Relaxed structures: amorphous Al53Si47 oxynitride with 26% N

A learned potential made each cell by melting and quenching, and DFT then relaxed it at 0 K.

A cell of the glass, with its volume free (Al22N16O47Si19), relaxed in r2SCAN+rVV10:
104
Lattice="10.7255 0 0 0 10.7255 0 0 0 10.7255" pbc="T T T"
Si 10.157 9.447 0.044
Si 5.697 6.029 0.315
N 5.044 7.599 0.301
N 10.101 7.766 0.404
O 8.765 10.116 0.51
Al 0.383 3.916 0.617
O 2.248 7.873 0.567
N 9.508 4.874 0.65
O 0.633 10.326 0.657
O 7.473 3.388 1.081
O 1.587 5.234 1.063
N 5.059 1.617 1.17
Al 3.732 0.283 1.271
O 6.389 9.655 1.26
Al 9.525 6.508 1.507
Si 5.3 8.557 1.715
Si 6.482 2.199 1.811
Si 7.807 10.239 1.792
O 5.674 5.544 1.959
O 7.619 1.091 2.119
Al 9.051 3.719 2.07
Si 2.542 8.3 2.116
N 3.891 9.36 2.135
N 2.288 0.88 2.223
N 10.716 3.078 2.216
O 7.952 6.909 2.201
Si 0.906 10.589 2.264
Si 1.607 5.703 2.685
O 10.715 6.141 2.925
O 10.342 0.452 3.003
N 2.903 6.784 2.95
N 1.262 9.033 2.969
O 6.357 3.053 3.211
Al 6.765 4.801 3.229
Al 4.636 6.233 3.332
N 8.174 9.435 3.257
N 5.72 7.885 3.366
Si 7.544 7.884 3.419
O 8.5 4.688 3.484
O 3.766 2.731 3.62
O 1.873 4.426 3.598
Si 2.811 1.463 3.717
Si 0.77 3.202 3.672
Al 9.275 10.621 4.217
O 1.447 1.979 4.493
Al 5.11 3.211 4.531
O 3.593 0.354 4.635
N 5.466 5.082 4.559
Al 9.718 5.713 4.55
O 8.292 7.116 4.713
Al 1.032 8.585 4.736
O 10.518 3.891 4.849
Al 4.668 8.82 4.77
O 8.27 1.064 4.984
O 10.719 7.129 5.307
O 10.268 9.563 5.294
O 2.77 8.774 5.458
N 5.57 1.917 5.715
Al 9.329 8.148 5.81
Si 4.59 0.565 5.939
N 5.551 9.9 5.925
Si 7.24 1.762 5.985
O 4.641 7.318 5.981
O 7.657 3.283 6.285
Al 5.359 5.696 6.312
Si 10.654 3.848 6.505
O 9.521 5.066 6.596
O 2.145 6.794 6.83
Si 3.274 7.876 6.791
O 1.358 4.266 7.022
O 8.093 8.596 6.956
O 3.607 0.568 7.241
Al 6.818 9.806 7.21
O 10.346 2.493 7.336
Al 7.989 4.579 7.35
O 6.885 5.984 7.263
O 7.445 0.809 7.406
O 4.473 4.696 7.358
Al 1.773 5.61 7.962
Al 7.432 7.401 8.239
O 3.634 8.4 8.256
O 9.005 6.788 8.645
O 1.544 1.05 8.724
Si 3.177 0.994 8.742
O 6.322 8.778 8.662
Si 0.222 2.003 8.843
Al 8.028 1.772 8.863
O 8.033 3.652 8.887
Al 4.161 4.187 8.98
O 10.322 9.108 9.135
N 4.025 2.384 9.247
O 0.775 6.535 9.182
O 2.828 5.327 9.335
O 9.605 1.296 9.398
Si 10.189 7.477 9.465
Al 4.717 8.867 9.554
O 6.662 1.407 9.825
O 0.646 3.256 9.776
N 4.069 10.681 9.994
Si 5.107 1.46 10.198
O 5.104 4.723 10.336
O 7.164 6.085 10.306
Al 8.01 4.54 10.419
Al 2.037 6.387 10.488

A cell of the glass, with its volume free (Al20N16O44Si19), relaxed in r2SCAN+rVV10:
99
Lattice="10.3857 0 0 0 10.3857 0 0 0 10.3857" pbc="T T T"
O 4.168 6.76 0.054
O 9.199 7.119 0.069
O 2.919 4.376 0.165
O 0.405 5.363 0.185
Al 6.9 5.304 0.409
Si 1.462 1.79 0.544
N 8.403 4.263 0.629
O 0.772 0.271 0.74
Si 0.514 7.028 0.67
O 5.843 1.585 0.754
Al 6.867 0.092 0.993
O 8.195 9.284 1.081
O 2.987 1.298 1.23
O 8.662 1.344 1.194
Al 2.411 9.936 1.151
O 3.642 8.7 1.328
Si 9.116 2.91 1.44
Al 1.687 4.515 1.442
N 0.561 2.893 1.497
Al 9.664 10.133 1.6
O 1.792 6.344 1.681
O 6.982 6.544 1.768
Al 3.439 6.992 1.764
N 0.088 8.23 1.864
Al 8.59 7.637 1.992
Al 4.8 1.297 2.108
O 4.512 5.823 2.471
N 5.912 10.299 2.589
O 4.766 2.742 2.998
O 8.564 3.166 3.031
Si 5.937 6.3 3.02
O 1.94 9.97 2.953
O 2.523 4.228 3.079
O 9.287 6.035 3.126
Al 1.313 8.348 3.256
N 9.84 0.249 3.521
O 5.466 7.838 3.559
N 8.03 8.493 3.607
Al 1.154 1.106 3.735
O 2.783 7.363 3.711
Si 6.498 9.194 3.665
Al 8.241 4.767 3.825
Si 3.509 3.154 3.871
Al 8.896 1.768 4.147
N 6.564 5.277 4.129
Si 9.293 9.226 4.434
N 2.684 1.785 4.473
Al 2.877 5.608 4.576
O 0.156 8.047 4.597
O 0.067 2.52 4.669
Al 10.178 6.263 4.679
Al 4.108 8.14 4.752
O 7.429 1.407 4.918
O 4.017 4.214 5.056
N 1.223 5.266 5.181
O 3.42 9.615 5.221
O 6.118 9.487 5.252
N 9.135 4.851 5.535
Si 3.45 0.788 5.628
Si 0.322 3.902 5.627
Al 5.491 5.16 5.584
O 4.962 1.364 5.808
N 4.293 6.634 5.79
Si 6.402 0.616 5.86
O 9.016 9.625 5.925
O 6.624 5.113 6.898
O 8.198 3.024 6.966
O 0.747 3.185 7.016
Si 8.163 4.655 6.983
O 2.694 0.829 7.066
Si 4.065 6.958 7.439
N 6.949 0.412 7.453
O 2.625 7.651 7.631
Al 9.393 9.718 7.584
O 0.537 9.084 7.945
Si 7.955 1.743 7.973
N 9.508 1.06 8.12
O 5.084 8.111 8.132
O 4.063 5.516 8.241
Si 0.346 2.234 8.287
N 8.932 5.529 8.348
O 8.155 8.431 8.285
Al 6.499 9.247 8.352
Si 3.051 0.977 8.647
Si 1.847 8.623 8.668
O 4.378 1.841 8.844
Si 8.291 6.976 9.072
N 1.707 1.854 9.25
O 7.234 2.475 9.181
O 10.002 3.261 9.286
N 2.978 9.753 9.411
O 6.841 6.568 9.585
Al 5.639 2.565 9.751
Si 9.51 4.678 9.761
Si 4.069 5.218 9.84
O 1.455 7.703 9.936
Al 4.441 8.587 10.003
O 5.976 9.513 10.028
O 5.462 4.351 10.224

A cell of the glass, with its volume free (Al22N16O45Si18), relaxed in r2SCAN+rVV10:
101
Lattice="10.4719 0 0 0 10.4719 0 0 0 10.4719" pbc="T T T"
Si 5.517 5.502 0.182
Si 2.028 8.802 0.205
Al 8.103 7.437 0.329
Si 3.245 1.937 0.485
O 1.891 7.176 0.491
Al 9.227 4.598 0.647
Si 0.384 0.632 0.744
O 9.495 6.385 0.65
O 4.289 6.502 0.698
O 0.641 9.477 0.713
O 1.862 1.195 0.865
Si 8.646 1.571 0.884
O 3.106 3.513 0.912
O 7.441 0.427 0.985
N 8.123 3.186 1.026
O 5.688 4.252 1.165
O 3.283 8.985 1.395
O 4.318 1.253 1.455
Al 0.663 6.142 1.468
O 7.443 8.247 1.812
O 0.041 4.424 1.851
N 9.865 1.036 2.037
Si 6.991 3.901 2.046
Al 3.579 7.242 2.236
Si 7.217 9.848 2.225
Si 2.825 3.943 2.443
Al 4.006 10.338 2.415
O 2.413 5.582 2.46
O 7.515 5.349 2.559
O 0.427 7.118 2.897
O 5.695 9.958 2.874
O 1.867 2.896 3.152
O 6.543 2.897 3.251
O 4.182 4.008 3.307
O 5.098 7.082 3.253
Al 6.948 6.815 3.366
Al 0.278 3.524 3.506
Si 9.588 0.61 3.636
N 8.011 10.433 3.62
O 2.732 7.714 3.836
O 3.014 10.3 3.924
Al 9.919 8.029 3.978
Si 5.146 3.031 4.085
O 0.156 9.732 4.096
Al 1.597 6.202 4.205
O 4.822 1.493 4.374
N 9.772 2.139 4.44
N 8.27 7.619 4.378
Al 6.461 0.499 4.457
O 0.59 4.837 4.563
Al 1.878 9.096 4.634
Al 4.53 6.871 4.995
O 7.981 4.13 5.268
N 6.369 6.258 5.305
O 0.572 7.401 5.347
O 3.104 5.853 5.39
Al 3.82 0.304 5.45
O 5.345 3.737 5.514
Si 8.641 2.658 5.56
O 5.486 10.075 5.632
O 7.355 1.56 5.671
Si 6.567 4.705 5.935
Si 7.738 7.194 5.891
N 2.38 9.331 6.397
O 4.619 7.821 6.503
O 8.922 6.243 6.802
O 3.594 1.261 6.91
Si 0.006 6.969 6.862
Al 5.828 8.995 6.931
Al 2.721 5.428 7.032
N 7.491 8.409 7.053
N 8.894 2.769 7.288
Al 7.434 1.549 7.487
O 3.36 3.839 7.501
N 0.899 5.668 7.453
N 6.645 4.641 7.604
N 10.291 8.568 7.569
O 0.945 0.755 7.709
Al 3.419 8.384 7.745
Si 1.267 9.607 7.697
Al 8.427 4.544 7.773
O 8.581 0.244 7.912
Al 2.418 2.266 7.895
Si 8.688 9.065 8.096
Al 5.144 3.699 8.183
O 4.844 9.745 8.233
Si 4.557 0.933 8.326
Al 10.034 1.688 8.323
N 5.885 1.938 8.265
O 0.898 3.079 8.331
O 3.224 6.661 8.281
Si 0.622 4.638 8.754
N 2.258 9.128 9.042
O 9.493 4.619 9.241
N 3.434 1.693 9.321
O 4.606 4.855 9.467
O 8.413 8.625 9.607
Al 3.034 5.967 9.915
O 1.538 5.005 10.012
N 9.795 1.373 10.09
O 6.873 6.266 10.326

A cell of the glass, with its volume free (Al20N16O44Si19), relaxed in r2SCAN+rVV10:
99
Lattice="10.6029 0 0 0 10.6029 0 0 0 10.6029" pbc="T T T"
O 9.01 5.778 0.188
Si 8.826 1.65 0.473
N 8.066 3.148 0.571
Si 4.065 2.595 0.853
O 1.326 7.404 0.919
O 7.91 0.395 1.138
Al 0.721 0.229 1.198
Si 8.625 4.611 1.25
Al 3.04 6.706 1.237
O 10.129 9.389 1.428
Si 8.457 9.515 1.354
N 10.205 1.64 1.497
Al 5.717 5.146 1.563
O 3.4 1.422 1.725
N 4.564 3.777 1.974
O 7.352 5.213 2.028
O 4.888 6.765 1.952
O 9.963 4.284 2.13
Al 0.186 7.831 2.155
Si 10.582 2.878 2.607
O 2.469 5.846 2.571
O 1.722 0.015 2.679
O 1.598 2.858 2.768
O 9.435 6.909 2.754
N 7.822 8.969 2.851
Si 2.459 1.524 3.149
Si 5.227 7.29 3.541
Si 4.44 3.582 3.638
O 6.155 0.783 3.657
Si 8.239 7.443 3.72
O 0.812 8.338 3.698
O 5.354 8.927 3.695
Si 6.705 9.901 3.804
O 3.873 2.014 4.055
O 5.929 3.998 4.122
N 6.735 6.663 4.095
O 10.091 2.689 4.212
Si 2.734 5.825 4.16
Al 1.319 9.938 4.299
O 3.388 4.387 4.532
N 3.928 7.001 4.552
O 1.596 1.124 4.723
O 8.41 4.763 4.781
Si 6.854 5.1 4.898
O 1.303 5.883 4.854
Al 5.132 1.195 5.034
Al 0.259 7.203 4.978
N 9.081 7.76 5.248
O 10.229 10.272 5.177
Al 10.547 1.429 5.431
O 2.502 9.285 5.403
N 7.397 9.949 5.425
Al 9.47 3.734 5.632
Al 4.093 8.437 5.724
Si 8.944 9.4 5.766
O 4.849 10.264 5.954
O 5.525 2.368 6.199
N 6.383 5.071 6.549
N 9.298 2.111 6.598
O 5.872 8.113 6.557
O 10.443 4.708 6.727
O 0.592 7.753 6.653
Si 6.237 9.731 6.701
Al 1.896 8.846 6.988
Si 5.778 3.594 7.226
O 3.368 7.972 7.346
Al 6.506 6.669 7.43
O 9.059 9.327 7.447
Al 9.7 7.59 7.535
O 1.624 3.033 8.011
N 4.342 3.953 8.117
Si 0.374 4.11 8.15
O 1.604 10.085 8.075
Si 8.709 2.292 8.203
O 8.128 6.956 8.177
N 6.484 10.309 8.248
N 6.899 2.753 8.369
N 3.662 1.252 8.59
Si 3.119 2.861 8.665
Al 5.497 1.17 8.843
O 9.636 3.487 8.847
O 5.391 6.778 8.766
Al 8.166 10.065 8.925
Al 4.005 7.871 8.991
O 0.932 5.221 9.127
O 10.385 7.576 9.205
Si 2.663 10.591 9.207
Al 4.436 5.326 9.335
N 8.869 1.053 9.428
O 3.727 9.422 9.662
Al 1.234 6.693 9.874
Al 8.769 7.133 9.851
N 3.165 6.535 10.016
Al 6.622 3.294 10.128
O 3.102 3.289 10.307
O 1.686 0.32 10.434
O 5.755 4.815 10.426
O 8.179 8.771 10.428
O 5.401 2.018 10.548

A cell of the glass, with its volume free (Al21N15O45Si18), relaxed in r2SCAN+rVV10:
99
Lattice="10.1894 0 0 0 10.1894 0 0 0 10.1894" pbc="T T T"
Si 5.72 1.391 0.547
Si 10.071 1.088 0.605
N 4.354 2.415 0.555
O 7.776 8.993 0.632
Si 2.923 1.52 0.715
Al 8.379 3.075 0.74
O 1.28 1.768 1.21
Si 7.107 5.875 1.208
O 0.903 6.12 1.201
Si 1.719 4.746 1.299
O 5.687 4.851 1.355
Al 2.331 8.891 1.489
O 6.076 7.143 1.586
Al 9.237 8.562 1.641
O 8.185 4.543 1.682
Al 4.397 6.228 1.689
O 8.556 6.843 1.737
N 3.219 0.336 1.895
O 6.434 0.812 1.948
N 9.116 1.65 1.995
Al 6.523 8.814 1.99
O 0.535 3.932 2.143
O 3.105 4.763 2.115
O 3.286 7.615 2.078
Al 9.691 5.53 2.183
O 0.695 8.797 2.414
Si 7.834 0.903 2.893
Al 0.575 2.377 2.999
N 8.078 9.353 3.093
O 5.313 8.816 3.299
Si 3.189 0.749 3.587
O 4.515 6.163 3.595
O 4.904 3.39 3.818
O 10 5.793 3.836
Al 3.744 7.787 3.762
Al 3.705 4.655 3.911
N 2.075 1.942 3.999
N 7.403 1.977 4.188
Al 1.091 8.812 4.177
O 2.735 9.455 4.181
O 1.97 7.226 4.378
N 4.698 0.862 4.639
Si 5.742 2.287 4.571
O 10.013 2.796 4.678
O 1.989 4.588 4.718
Si 8.312 8.784 4.742
Si 1.038 5.957 4.813
O 8.154 7.139 4.932
Al 5.504 9.342 4.944
N 9.85 9.509 5.106
Si 8.52 2.71 5.378
Al 1.571 3 5.515
O 7.978 4.287 5.517
O 4.467 7.956 5.469
O 7.088 9.398 5.599
O 4.08 5.079 5.866
Si 7.801 5.877 5.912
O 0.48 6.333 6.232
Si 4.707 6.552 6.237
O 5.682 2.614 6.253
O 6.265 6.159 6.37
Al 4.437 1.215 6.455
Si 9.768 0.183 6.624
N 8.675 1.656 6.741
N 3.188 2.414 6.869
Al 4.456 3.785 7.014
N 1.036 0.63 7.349
O 8.534 6.006 7.344
O 5.015 10.093 7.37
N 1 3.43 7.495
O 9.346 9.007 7.534
Al 0.295 7.346 7.622
O 4.144 6.855 7.722
O 1.762 8.282 7.774
Si 1.852 1.996 7.858
Al 8.021 1.777 8.485
O 5.027 4.454 8.509
O 7.437 0.109 8.594
O 1.43 6.039 8.581
O 6.238 8.034 8.645
Si 5.94 9.586 8.594
Si 0.925 4.51 8.76
Al 1.479 9.681 8.834
Al 2.791 7.213 8.934
Si 8.539 5.911 8.953
Al 5.457 6.415 8.95
O 9.364 7.303 9.206
Al 8.625 8.995 9.226
O 2.4 1.199 9.307
O 9.534 4.661 9.355
O 9.386 2.122 9.686
N 7.076 5.73 9.678
N 6.857 2.504 9.947
O 1.856 3.991 10.035
O 2.52 8.716 9.961
O 5.328 10.175 9.995
Al 5.418 3.823 10.113
O 4.043 6.424 10.081
N 10.157 9.754 10.139

A cell of the glass, with its volume free (Al22N16O47Si19), relaxed in r2SCAN+rVV10:
104
Lattice="10.5671 0 0 0 10.5671 0 0 0 10.5671" pbc="T T T"
N 0.012 6.588 0
O 3.835 6.999 0.02
O 4.002 9.548 0.027
Si 9.503 3.605 0.098
O 3.99 4.251 0.194
Si 2.998 5.589 0.162
N 6.284 3.328 0.462
Al 2.235 9.826 0.557
Al 6.928 5.113 0.706
Al 5.433 0.006 0.896
N 10.373 0.748 1.207
O 7.64 6.854 1.153
Al 9.854 9.58 1.263
O 4.508 1.49 1.399
N 2.022 5.658 1.548
Si 0.714 6.819 1.494
N 0.977 8.635 1.541
Si 4.991 3.309 1.588
N 9.971 3.516 1.837
O 5.646 5.001 2.121
Si 10.499 1.952 2.335
O 5.998 9.693 2.325
O 2.645 10.359 2.3
O 3.635 3.328 2.583
Al 2.124 4.165 2.583
O 1.518 2.324 2.702
N 10.02 6.375 2.662
Si 8.251 6.683 2.685
O 8.728 9.506 2.659
Al 3.254 1.478 2.751
Si 9.655 4.712 3.008
N 8.004 5.015 2.991
O 5.912 2.9 3.066
Si 1.71 9.182 3.119
Si 7.171 9.163 3.251
Si 6.531 4.421 3.495
O 2.304 7.791 3.59
O 9.442 1.62 3.731
N 7.33 7.574 3.792
O 0.483 10.001 3.852
O 1.881 4.803 4.183
Al 9.325 10.36 4.182
O 4.282 1.076 4.285
O 10.003 3.961 4.539
O 7.526 10.086 4.616
Al 5.694 2.236 4.692
O 7.407 3.17 4.71
O 6.033 5.298 4.809
Al 2.155 6.554 4.833
Si 8.925 2.738 4.99
O 2.533 9.981 5.048
O 1.315 1.981 5.362
Al 1.201 3.673 5.375
Al 7.102 6.63 5.428
O 0.6 6.829 5.481
Si 3.955 10.523 5.541
Al 1.05 0.279 5.573
O 9.837 0.061 5.825
O 4.82 3.325 5.849
N 3.655 6.56 5.837
N 5.039 9.242 5.878
O 6.167 1.207 6.029
O 8.669 6.296 5.995
Al 4.76 5.128 6.213
Al 6.625 10.102 6.185
O 9.056 2.345 6.52
Si 10.034 6.925 6.6
Si 4.504 7.759 6.641
O 1.776 4.391 6.794
O 3.84 0.855 7.011
N 5.994 6.819 6.994
O 9.915 8.448 7.112
Al 5.143 2.141 7.18
Al 9.071 0.736 7.252
O 1.408 10.55 7.323
O 7.62 10.212 7.604
O 4.238 4.624 7.949
O 10.528 6.084 7.913
Si 2.587 4.261 8.147
O 3.845 8.235 8.111
Al 2.485 1.01 8.234
Al 0.336 9.395 8.167
O 2.719 2.689 8.549
N 6.042 2.595 8.607
Si 6.595 6.868 8.612
O 8.147 7.061 8.758
N 9.774 0.206 8.857
O 1.324 8.222 9.037
Si 0.876 6.615 9.128
N 2.14 5.458 9.27
Al 5.26 4.044 9.39
Al 8.071 10.034 9.422
O 5.967 8.161 9.462
O 6.155 5.597 9.603
Si 4.351 8.211 9.651
O 1.851 0.482 9.879
Al 0.129 1.282 10.028
Si 6.893 2.086 9.996
O 0.287 3.056 9.956
O 8.521 2.406 10.102
N 6.78 0.426 10.341
Al 8.85 6.999 10.336
O 8.587 4.933 10.534
O 8.886 8.862 10.544
